Relaxed surfaces of NbMoO5Cl (P21/m)

Miller indices refer to the conventional cell with roughly a = 3.9 Å, b = 3.7 Å, c = 16.4 Å, beta = 90.8°. A slab's termination, or an adsorbate's site, needn't be the most stable one. Unless it was free, the lattice is the bulk crystal's, which may come from another functional.

A (001) slab (2 Cl, 2 Mo, 2 Nb and 10 O atoms), relaxed in r2SCAN+rVV10 with the first 6 atoms held:
16
Lattice="3.6513 0 0 0 3.8755 0 0 0 29.4347" pbc="T T F"
Nb 2.738 1.933 12.141
O 2.738 0.145 12.323
Cl 0.913 2.085 14.018
O 2.738 0.131 15.777
Mo 2.738 0.282 17.436
O 2.738 2.018 17.668
Cl 2.738 2.012 7.381
O 0.913 0.071 9.084
Nb 0.913 2.159 9.267
O 2.738 1.931 10.071
O 0.913 2.161 11.337
O 0.913 3.865 17.988
O 2.738 0.012 19.838
O 0.913 1.859 20.152
Mo 0.913 3.595 20.39
O 0.913 3.742 22.049

A (001) slab (4 Cl, 4 Mo, 4 Nb and 20 O atoms), relaxed in r2SCAN+rVV10 with the first 17 atoms held:
32
Lattice="3.6513 0 0 0 3.8755 0 0 0 45.8483" pbc="T T F"
Cl 0.913 2.085 14.018
O 2.738 0.131 15.777
Mo 2.738 0.282 17.436
O 2.738 2.018 17.668
O 0.913 3.864 17.987
O 2.738 0.011 19.834
O 0.913 1.857 20.154
Mo 0.913 3.594 20.385
O 0.913 3.745 22.045
Cl 2.738 1.791 23.804
O 0.913 3.73 25.499
Nb 0.913 1.943 25.681
O 2.738 1.714 26.485
O 0.913 1.944 27.751
Nb 2.738 1.716 28.555
O 2.738 3.804 28.737
Cl 0.913 1.868 30.432
Cl 2.738 2.012 7.381
O 0.913 0.071 9.084
Nb 0.913 2.159 9.267
O 2.738 1.931 10.071
O 0.913 2.161 11.337
Nb 2.738 1.933 12.141
O 2.738 0.145 12.323
O 2.738 3.789 32.191
Mo 2.738 0.064 33.85
O 2.738 1.801 34.082
O 0.913 3.648 34.402
O 2.738 3.67 36.251
O 0.913 1.642 36.566
Mo 0.913 3.378 36.803
O 0.913 3.525 38.463
